Relaxed structures from a DFT study of a free-standing (001) film of 5 cation layers cut from θ (C2/m) Al2O3; indexed on a 11.8 × 2.9 × 5.6 Å cell, bare

They can include metastable forms, forms that only their symmetry keeps from distorting, and reference structures, such as a clean host or a free molecule. Many lattices were held, and may come from another functional. Learned potentials proposed many of the starting structures, and made any amorphous part.

A film (10 Al and 15 O atoms), relaxed in r2SCAN+rVV10:
25
Lattice="2.9037 0 0 1.4518 5.8857 0 0 0 26.7" pbc="T T F"
O 1.453 3.167 7.011
O 2.905 0.392 7.431
Al 1.454 1.517 7.567
Al 1.453 4.502 8.098
O 2.905 4.476 9.24
O 1.453 1.936 9.267
Al 2.905 2.123 10.359
O 2.905 0.35 10.761
Al 2.905 5.306 10.9
O 1.453 2.789 11.464
O 2.905 4.98 12.639
Al 1.453 2.324 13.179
O 2.905 1.335 13.397
Al 1.453 5.351 13.74
O 1.453 3.581 14.454
O 2.905 5.547 15.121
Al 2.905 3.766 15.869
O 2.905 1.936 15.973
Al 1.453 1.047 16.207
O 1.453 3.932 17.041
O 1.453 0.676 17.888
Al 2.905 0.724 18.889
Al 1.453 3.61 18.861
O 2.905 2.551 19.19
O 1.453 5.111 19.689

A film (10 Al and 15 O atoms), relaxed in r2SCAN+rVV10:
25
Lattice="2.9037 0 0 1.4518 5.8857 0 0 0 26.4" pbc="T T F"
O 2.709 3.072 6.989
O 0.514 0.293 7.162
Al 1.998 1.282 7.342
Al 1.335 3.776 7.964
O 1.481 2.114 8.881
O 2.931 4.221 9.268
Al 2.927 2.32 10.109
O 2.916 0.48 10.362
Al 2.917 5.431 10.602
O 1.473 2.734 11.228
O 2.919 5.045 12.327
Al 1.47 2.291 12.923
O 2.921 1.32 13.154
Al 1.467 5.349 13.451
O 1.468 3.585 14.159
O 2.92 5.538 14.845
Al 2.919 3.769 15.592
O 2.919 1.939 15.699
Al 1.467 1.043 15.927
O 1.467 3.931 16.762
O 1.467 0.673 17.61
Al 2.919 0.721 18.61
Al 1.467 3.608 18.583
O 2.919 2.548 18.913
O 1.467 5.109 19.411
